Relaxed structures: P6/mmm TiB2(0001) on P63mc AlN(0001)A

4 cells of TiB2(0001) on 4 of AlN(0001)A, with [2-1-10] along [11-20]; the film is strained by +2.5% and +2.5% in the plane and −0.2% along its normal. The learned potential PET-MAD placed the film on the substrate, for up to three pairs of terminations. DFT then relaxed up to 6 Å on each side of the interface, with the rest of the substrate held and the rest of the film rigid, and the same atoms of each slab alone.

The interface (36 Al, 32 B, 36 N and 16 Ti atoms), relaxed in r2SCAN+rVV10:
120
Lattice="6.2031 0 0 -3.1016 5.3721 0 0 0 48" pbc="T T F"
N 1.55 0.866 7.026
N -0.026 3.592 7.026
N 3.122 3.594 7.023
Al -1.552 4.475 7.473
Al 0.213 1.912 7.559
Al 2.885 1.915 7.558
Al 1.548 4.227 7.558
N -0.023 1.776 9.413
N 3.123 1.777 9.412
N -1.551 4.476 9.441
N 1.55 4.501 9.412
Al 1.55 0.866 9.987
Al 4.651 0.894 10.013
Al -0.026 3.595 9.987
Al 3.126 3.595 9.987
N 1.551 0.895 11.884
N 4.652 0.895 11.884
N 0 3.581 11.884
N 3.102 3.581 11.884
Al 0 1.791 12.473
Al 3.102 1.791 12.473
Al -1.551 4.477 12.473
Al 1.551 4.477 12.473
N 0 1.791 14.37
N 3.102 1.791 14.37
N -1.551 4.477 14.37
N 1.551 4.477 14.37
Al 1.551 0.895 14.959
Al 4.652 0.895 14.959
Al 0 3.581 14.959
Al 3.102 3.581 14.959
N 1.551 0.895 16.856
N 4.652 0.895 16.856
N 0 3.581 16.856
N 3.102 3.581 16.856
Al 0 1.791 17.445
Al 3.102 1.791 17.445
Al -1.551 4.477 17.445
Al 1.551 4.477 17.445
N 0 1.791 19.342
N 3.102 1.791 19.342
N -1.551 4.477 19.342
N 1.551 4.477 19.342
Al 1.551 0.895 19.93
Al 4.652 0.895 19.93
Al 0 3.581 19.93
Al 3.102 3.581 19.93
N 1.551 0.895 21.828
N 4.652 0.895 21.828
N 0 3.581 21.828
N 3.102 3.581 21.828
Al 0 1.791 22.416
Al 3.102 1.791 22.416
Al -1.551 4.477 22.416
Al 1.551 4.477 22.416
N 0 1.79 24.336
N 3.102 1.797 24.312
N -1.556 4.473 24.312
N 1.556 4.473 24.312
Al 1.567 0.886 24.892
Al 4.637 0.886 24.892
Al 0 3.599 24.893
Al 3.101 3.581 24.925
N 1.572 0.882 26.786
N 4.632 0.883 26.787
N 0 3.604 26.787
N 3.101 3.581 26.848
Al 0.001 1.789 27.222
Al 3.102 1.778 27.463
Al -1.541 4.481 27.463
Al 1.54 4.482 27.463
N 0.003 1.788 29.039
Ti 1.504 0.921 29.943
Ti 4.697 0.922 29.942
Ti -0.003 3.527 29.942
Ti 3.102 3.58 30.005
B -0.002 0.002 31.528
B 3.099 1.794 31.53
B -1.55 2.684 31.528
B 1.546 2.684 31.528
B -1.556 4.475 31.53
B 1.551 4.475 31.527
B -0.001 5.371 31.502
B -0.003 1.791 31.639
Ti 3.099 3.581 33.129
Ti 1.554 0.892 33.157
Ti 4.644 0.891 33.157
Ti -0.002 3.589 33.157
B 3.099 0 34.734
B 6.201 0 34.734
B -0.002 1.79 34.734
B 3.099 1.79 34.734
B 1.548 2.686 34.734
B 4.65 2.686 34.734
B -1.553 4.476 34.734
B 1.548 4.476 34.734
Ti 1.548 0.895 36.339
Ti 4.65 0.895 36.339
Ti -0.002 3.581 36.339
Ti 3.099 3.581 36.339
B -0.003 1.79 37.934
B 3.098 1.79 37.934
B 1.548 2.685 37.934
B 4.65 2.685 37.934
B -1.554 4.476 37.934
B 1.548 4.476 37.934
B -0.003 5.371 37.934
B 3.099 5.371 37.934
Ti 1.547 0.893 39.561
Ti 4.648 0.893 39.561
Ti -0.004 3.579 39.561
Ti 3.098 3.579 39.561
B -0.006 1.789 41.008
B 3.096 1.789 41.008
B 1.547 2.684 41.008
B 4.649 2.684 41.008
B -1.557 4.475 41.008
B 1.545 4.475 41.008
B -0.004 5.37 41.008
B 3.098 5.37 41.008

The strained slab of P6/mmm TiB2(0001) alone (32 B and 16 Ti atoms), relaxed in r2SCAN+rVV10:
48
Lattice="6.2031 0 0 -3.1016 5.3721 0 0 0 25.6" pbc="T T F"
Ti 1.551 0.893 7.338
Ti 4.653 0.893 7.338
Ti 0 3.579 7.338
Ti 3.102 3.579 7.338
B 0 1.788 8.836
B 3.102 1.788 8.836
B 1.551 2.684 8.836
B 4.653 2.684 8.836
B -1.551 4.474 8.836
B 1.551 4.474 8.836
B 0 5.37 8.836
B 3.102 5.37 8.836
Ti 1.551 0.893 10.442
Ti 4.653 0.893 10.442
Ti 0 3.579 10.442
Ti 3.102 3.579 10.442
B 0 1.788 12.033
B 3.102 1.788 12.033
B 1.551 2.684 12.033
B 4.652 2.684 12.033
B -1.551 4.474 12.033
B 1.551 4.474 12.033
B 0 5.37 12.033
B 3.102 5.37 12.033
Ti 1.551 0.893 13.639
Ti 4.653 0.893 13.639
Ti 0 3.579 13.639
Ti 3.102 3.579 13.639
B 0 1.788 15.233
B 3.101 1.788 15.233
B 1.551 2.683 15.233
B 4.652 2.683 15.233
B -1.551 4.474 15.233
B 1.55 4.474 15.233
B 0 5.369 15.233
B 3.101 5.369 15.233
Ti 1.55 0.891 16.861
Ti 4.651 0.891 16.861
Ti -0.001 3.577 16.861
Ti 3.1 3.577 16.861
B -0.003 1.787 18.307
B 3.099 1.787 18.307
B 1.55 2.682 18.308
B 4.652 2.682 18.308
B -1.554 4.473 18.307
B 1.548 4.473 18.307
B -0.001 5.368 18.308
B 3.101 5.368 18.308

The interface (36 Al, 32 B, 36 N and 16 Ti atoms), relaxed in r2SCAN+rVV10:
120
Lattice="6.2031 0 0 -3.1016 5.3721 0 0 0 48" pbc="T T F"
Al 4.652 2.683 7.019
N 4.652 1.018 7.86
N -0.111 3.517 7.864
N 3.21 3.516 7.863
N 1.548 0.893 8.105
Al 1.549 4.474 8.262
Al 0.085 1.739 8.621
Al 3.015 1.738 8.62
Al -1.552 4.575 8.62
N 1.549 4.475 10.278
N -0.009 1.795 10.484
N 3.11 1.794 10.485
N -1.552 4.465 10.484
Al 1.55 0.893 11.038
Al 4.651 0.88 11.021
Al 0.01 3.589 11.02
Al 3.088 3.586 11.018
N 1.551 0.895 12.914
N 4.652 0.895 12.914
N 0 3.581 12.914
N 3.102 3.581 12.914
Al 0 1.791 13.503
Al 3.102 1.791 13.503
Al -1.551 4.477 13.503
Al 1.551 4.477 13.503
N 0 1.791 15.4
N 3.102 1.791 15.4
N -1.551 4.477 15.4
N 1.551 4.477 15.4
Al 1.551 0.895 15.989
Al 4.652 0.895 15.989
Al 0 3.581 15.989
Al 3.102 3.581 15.989
N 1.551 0.895 17.886
N 4.652 0.895 17.886
N 0 3.581 17.886
N 3.102 3.581 17.886
Al 0 1.791 18.475
Al 3.102 1.791 18.475
Al -1.551 4.477 18.475
Al 1.551 4.477 18.475
N 0 1.791 20.372
N 3.102 1.791 20.372
N -1.551 4.477 20.372
N 1.551 4.477 20.372
Al 1.551 0.895 20.961
Al 4.652 0.895 20.961
Al 0 3.581 20.961
Al 3.102 3.581 20.961
N 1.551 0.895 22.858
N 4.652 0.895 22.858
N 0 3.581 22.858
N 3.102 3.581 22.858
Al -0.011 1.797 23.447
Al 3.113 1.797 23.447
Al -1.551 4.464 23.447
Al 1.551 4.477 23.45
N -0.017 1.8 25.343
N 3.119 1.801 25.344
N -1.551 4.457 25.344
N 1.551 4.477 25.337
Al 1.551 0.895 25.8
Al 4.653 0.861 25.984
Al 0.03 3.598 25.984
Al 3.072 3.598 25.985
N 1.551 0.896 27.665
N 4.653 0.914 27.871
N -0.015 3.571 27.871
N 3.119 3.572 27.874
Al 0.027 1.776 28.134
Al 3.076 1.774 28.134
Al -1.548 4.508 28.134
Ti 4.651 0.882 30.031
Ti 0.012 3.59 30.031
Ti 3.086 3.591 30.027
Ti 1.55 0.896 30.163
B 3.103 0 31.616
B 6.198 0 31.615
B -0.004 1.793 31.643
B 3.101 1.793 31.643
B 1.549 2.691 31.615
B 4.65 2.688 31.598
B -1.553 4.476 31.643
B 1.549 4.478 31.614
Ti 1.548 0.897 33.248
Ti 4.65 0.899 33.235
Ti -0.004 3.582 33.235
Ti 3.1 3.583 33.236
B 3.099 0.002 34.821
B 6.201 0.002 34.821
B -0.003 1.793 34.821
B 3.099 1.793 34.821
B 1.548 2.688 34.821
B 4.65 2.688 34.821
B -1.553 4.479 34.821
B 1.548 4.479 34.821
Ti 1.548 0.897 36.426
Ti 4.65 0.897 36.426
Ti -0.003 3.583 36.426
Ti 3.099 3.583 36.426
B 3.099 0.001 38.021
B 6.2 0.001 38.021
B -0.003 1.792 38.021
B 3.098 1.792 38.021
B 1.548 2.687 38.021
B 4.649 2.687 38.021
B -1.554 4.478 38.021
B 1.548 4.478 38.021
Ti 1.547 0.895 39.649
Ti 4.648 0.895 39.649
Ti -0.004 3.582 39.649
Ti 3.098 3.582 39.649
B 3.098 0 41.096
B 6.199 0 41.096
B -0.006 1.791 41.095
B 3.096 1.791 41.095
B 1.547 2.686 41.096
B 4.649 2.686 41.096
B -1.557 4.477 41.095
B 1.545 4.477 41.095
